Relaxed surfaces of YTiTaO6 (P3)

Miller indices refer to the conventional cell with roughly a = 5.2 Å, c = 4.8 Å. A slab's termination, or an adsorbate's site, needn't be the most stable one. Unless it was free, the lattice is the bulk crystal's, which may come from another functional.

A (11-22) slab (36 O, 6 Ta, 6 Ti and 6 Y atoms), relaxed in r2SCAN with the first 18 atoms held:
54
Lattice="7.0815 0 0 0 8.9486 0 0 0 24.71" pbc="T T F"
O 2.281 8.94 11.183
O 2.115 2.86 11.339
O 2.126 6.097 11.329
Ti 3.479 7.457 11.416
Y 7.079 0 11.48
Ta 3.584 1.491 11.529
O 4.955 2.876 11.613
O 4.933 6.09 11.634
O 4.799 8.931 11.76
O 0.397 4.466 12.95
O 0.241 1.623 13.096
O 0.231 7.334 13.106
Ti 1.594 2.983 13.183
Y 5.194 4.474 13.246
Ta 1.699 5.966 13.295
O 3.049 1.615 13.4
O 3.071 7.351 13.38
O 2.914 4.457 13.527
O 6.126 0.045 7.493
O 5.843 2.685 7.85
O 1.623 0.017 7.861
O 5.858 6.343 7.859
O 1.573 2.87 8.029
Ta 0.31 1.529 8.115
O 1.554 6.143 8.091
Ti 0.333 7.383 8.092
Y 3.946 8.931 8.113
O 4.151 4.478 9.364
O 4.008 1.581 9.54
Y 1.854 4.486 9.545
Ti 5.339 3.022 9.576
O 3.986 7.365 9.558
Ta 5.448 5.954 9.691
O 6.908 1.576 9.905
O 6.653 4.449 9.92
O 6.903 7.365 9.903
O 5.617 0.004 14.796
O 5.37 2.895 14.838
O 5.351 6.062 14.803
Ta 6.858 1.508 15.103
O 1.197 2.904 15.148
Ti 6.885 7.523 15.067
Y 3.334 0.032 15.176
O 1.175 6.05 15.2
O 1.034 0.007 15.348
O 3.628 1.681 16.648
Ti 4.83 2.938 16.634
Y 1.245 4.441 16.617
Ta 4.897 6.031 16.604
O 3.607 7.35 16.679
O 6.419 7.185 16.838
O 6.412 1.885 16.901
O 3.568 4.5 16.864
O 6.144 4.534 17.227
